Relaxed structures: Fm-3m CaF2(111) on Fm-3m CaS(100)

6 cells of CaF2(111) on 5 of CaS(100), with [10-1] along [011]; the film is strained by +4.7% and +0.8% in the plane and −2.5% along its normal. The learned potential PET-MAD placed the film on the substrate, for up to three pairs of terminations. DFT then relaxed up to 6 Å on each side of the interface, with the rest of the substrate held and the rest of the film rigid, and the same atoms of each slab alone.

The interface (71 Ca, 72 F and 35 S atoms), relaxed in r2SCAN+rVV10:
178
Lattice="4.0193 0 0 0 20.0965 0 0 0 50.4" pbc="T T F"
S 2.013 2.008 7.052
Ca 0.003 4.017 7.133
S 2.013 6.027 7.052
Ca 0.003 8.036 7.133
S 2.013 10.046 7.052
Ca 0.003 12.055 7.133
S 2.013 14.066 7.052
Ca 0.003 16.074 7.133
S 2.013 18.085 7.052
Ca 0.003 20.094 7.133
S 0.001 -0.001 9.926
Ca 2.012 2.009 9.892
S 0.001 4.019 9.926
Ca 2.012 6.028 9.892
S 0.001 8.038 9.926
Ca 2.012 10.048 9.892
S 0.001 12.057 9.926
Ca 2.012 14.067 9.892
S 0.001 16.076 9.926
Ca 2.012 18.086 9.892
Ca 0 0 12.749
S 2.01 2.01 12.749
Ca 0 4.019 12.749
S 2.01 6.029 12.749
Ca 0 8.039 12.749
S 2.01 10.048 12.749
Ca 0 12.058 12.749
S 2.01 14.068 12.749
Ca 0 16.077 12.749
S 2.01 18.087 12.749
S 0 0 15.591
Ca 2.01 2.01 15.591
S 0 4.019 15.591
Ca 2.01 6.029 15.591
S 0 8.039 15.591
Ca 2.01 10.048 15.591
S 0 12.058 15.591
Ca 2.01 14.068 15.591
S 0 16.077 15.591
Ca 2.01 18.087 15.591
Ca 0 0 18.433
S 2.01 2.01 18.433
Ca 0 4.019 18.433
S 2.01 6.029 18.433
Ca 0 8.039 18.433
S 2.01 10.048 18.433
Ca 0 12.058 18.433
S 2.01 14.068 18.433
Ca 0 16.077 18.433
S 2.01 18.087 18.433
S 4.009 8.07 21.24
S 4.015 12.066 21.237
Ca 2.013 14.056 21.248
S 0.005 16.054 21.239
Ca 2.009 2.015 21.349
S 4.016 4.031 21.303
Ca 2.005 6.057 21.295
Ca 1.996 10.064 21.252
Ca 2.019 18.07 21.273
S 0.008 20.088 21.307
Ca 3.968 8.148 24.033
Ca 0.042 12.067 24.024
Ca 3.955 15.989 24.014
Ca 3.984 4.134 24.13
S 2.02 6.178 24.141
S 1.953 10.129 24.11
S 2.031 14.022 24.125
S 2.042 17.956 24.106
Ca 0.123 19.984 24.121
S 1.979 1.994 24.281
F 0.209 4.826 26.254
F 3.492 8.628 26.257
F 0.621 12.244 26.311
F 3.321 15.845 26.331
F 0.66 19.261 26.379
Ca 1.021 10.061 27.08
Ca 2.943 13.576 27.061
F 3.096 2.269 27.186
Ca 3.163 6.608 27.217
Ca 1.081 16.979 27.152
Ca 2.898 0.081 27.424
Ca 1.101 3.15 27.368
F 2.906 11.102 27.848
F 1.21 7.662 27.883
F 1.064 14.618 27.852
F 2.962 17.951 27.991
F 0.974 0.943 28.171
F 2.427 4.758 28.168
F 0.952 10.056 29.415
F 3.019 13.445 29.39
F 0.972 16.798 29.468
F 0.826 3.325 29.626
F 3.144 6.82 29.575
F 2.961 0.004 29.696
Ca 1.075 7.849 30.248
Ca 2.988 11.192 30.2
Ca 0.987 14.55 30.213
Ca 2.953 4.524 30.317
Ca 2.982 17.882 30.312
Ca 0.919 1.143 30.379
F 1.014 5.627 31.036
F 2.994 9.026 31.018
F 0.986 12.319 30.961
F 2.986 15.634 30.993
F 2.913 2.268 31.069
F 0.961 18.949 31.055
F 0.972 1.185 32.6
F 2.982 4.535 32.6
F 0.972 7.884 32.6
F 2.982 11.234 32.6
F 0.972 14.583 32.6
F 2.982 17.932 32.6
Ca 2.981 2.295 33.337
Ca 0.972 5.645 33.337
Ca 2.981 8.994 33.337
Ca 0.972 12.344 33.337
Ca 2.981 15.693 33.337
Ca 0.972 19.042 33.337
F 2.982 0.056 34.074
F 0.972 3.405 34.074
F 2.982 6.755 34.074
F 0.972 10.104 34.074
F 2.982 13.454 34.074
F 0.972 16.803 34.074
F 2.982 2.302 35.654
F 0.972 5.651 35.654
F 2.982 9.001 35.654
F 0.972 12.35 35.654
F 2.982 15.7 35.654
F 0.972 19.049 35.654
Ca 2.981 0.062 36.392
Ca 0.972 3.412 36.392
Ca 2.981 6.761 36.392
Ca 0.972 10.111 36.392
Ca 2.981 13.46 36.392
Ca 0.972 16.809 36.392
F 0.972 1.173 37.129
F 2.982 4.522 37.129
F 0.972 7.871 37.129
F 2.982 11.221 37.129
F 0.972 14.57 37.129
F 2.982 17.92 37.129
F 2.983 0.093 38.708
F 0.973 3.443 38.708
F 2.983 6.792 38.708
F 0.973 10.142 38.708
F 2.983 13.491 38.708
F 0.973 16.84 38.708
Ca 0.968 1.207 39.449
Ca 2.978 4.557 39.449
Ca 0.968 7.906 39.449
Ca 2.978 11.255 39.449
Ca 0.968 14.605 39.449
Ca 2.978 17.954 39.449
F 2.984 2.323 40.193
F 0.974 5.672 40.193
F 2.984 9.021 40.193
F 0.974 12.371 40.193
F 2.984 15.72 40.193
F 0.974 19.07 40.193
F 0.976 1.251 41.741
F 2.986 4.6 41.741
F 0.976 7.949 41.741
F 2.986 11.299 41.741
F 0.976 14.648 41.741
F 2.986 17.998 41.741
Ca 2.984 2.358 42.493
Ca 0.974 5.707 42.493
Ca 2.984 9.056 42.493
Ca 0.974 12.406 42.493
Ca 2.984 15.755 42.493
Ca 0.974 19.105 42.493
F 2.987 0.14 43.253
F 0.977 3.49 43.253
F 2.987 6.839 43.253
F 0.977 10.189 43.253
F 2.987 13.538 43.253
F 0.977 16.887 43.253

The strained slab of Fm-3m CaF2(111) alone (36 Ca and 72 F atoms), relaxed in r2SCAN+rVV10:
108
Lattice="4.0193 0 0 0 20.0965 0 0 0 30.24" pbc="T T F"
F 2.977 2.238 6.758
F 0.968 5.588 6.758
F 2.979 8.937 6.758
F 0.968 12.286 6.757
F 2.978 15.636 6.758
F 0.967 18.985 6.757
Ca 2.975 0.018 7.501
Ca 0.969 3.368 7.501
Ca 2.978 6.717 7.501
Ca 0.965 10.067 7.501
Ca 2.977 13.416 7.501
Ca 0.965 16.766 7.5
F 0.967 1.128 8.248
F 2.977 4.477 8.247
F 0.968 7.827 8.248
F 2.977 11.176 8.247
F 0.968 14.526 8.247
F 2.976 17.875 8.248
F 2.977 0.052 9.795
F 0.967 3.401 9.794
F 2.977 6.751 9.794
F 0.967 10.1 9.795
F 2.977 13.449 9.795
F 0.967 16.799 9.794
Ca 0.966 1.166 10.542
Ca 2.976 4.515 10.542
Ca 0.966 7.865 10.542
Ca 2.975 11.214 10.542
Ca 0.966 14.564 10.542
Ca 2.975 17.913 10.542
F 2.977 2.28 11.281
F 0.967 5.63 11.281
F 2.976 8.979 11.28
F 0.966 12.328 11.281
F 2.976 15.677 11.281
F 0.966 19.026 11.281
F 0.965 1.203 12.857
F 2.975 4.552 12.857
F 0.965 7.902 12.857
F 2.975 11.251 12.857
F 0.965 14.601 12.857
F 2.975 17.95 12.857
Ca 2.974 2.313 13.594
Ca 0.965 5.662 13.594
Ca 2.974 9.012 13.594
Ca 0.965 12.361 13.594
Ca 2.974 15.711 13.594
Ca 0.965 19.06 13.594
F 2.975 0.073 14.331
F 0.965 3.423 14.331
F 2.975 6.772 14.331
F 0.965 10.122 14.331
F 2.975 13.471 14.331
F 0.965 16.821 14.331
F 2.975 2.319 15.911
F 0.965 5.669 15.911
F 2.975 9.018 15.911
F 0.965 12.368 15.911
F 2.975 15.717 15.911
F 0.965 19.066 15.911
Ca 2.974 0.08 16.648
Ca 0.965 3.429 16.648
Ca 2.974 6.779 16.648
Ca 0.965 10.128 16.648
Ca 2.974 13.478 16.648
Ca 0.965 16.827 16.648
F 0.965 1.19 17.385
F 2.975 4.539 17.385
F 0.965 7.889 17.385
F 2.975 11.238 17.385
F 0.965 14.588 17.385
F 2.975 17.937 17.385
F 2.976 0.111 18.965
F 0.967 3.46 18.965
F 2.976 6.809 18.965
F 0.967 10.159 18.965
F 2.976 13.508 18.965
F 0.967 16.858 18.965
Ca 0.961 1.225 19.706
Ca 2.971 4.574 19.706
Ca 0.961 7.924 19.706
Ca 2.971 11.273 19.706
Ca 0.961 14.622 19.706
Ca 2.971 17.972 19.706
F 2.977 2.34 20.45
F 0.967 5.69 20.45
F 2.977 9.039 20.45
F 0.967 12.388 20.45
F 2.977 15.738 20.45
F 0.967 19.087 20.45
F 0.97 1.268 21.997
F 2.979 4.617 21.997
F 0.97 7.967 21.997
F 2.979 11.316 21.997
F 0.97 14.666 21.997
F 2.979 18.015 21.997
Ca 2.977 2.375 22.75
Ca 0.967 5.725 22.75
Ca 2.977 9.074 22.75
Ca 0.967 12.423 22.75
Ca 2.977 15.773 22.75
Ca 0.967 19.122 22.75
F 2.98 0.158 23.51
F 0.971 3.507 23.51
F 2.98 6.857 23.51
F 0.971 10.206 23.51
F 2.98 13.555 23.51
F 0.971 16.905 23.51
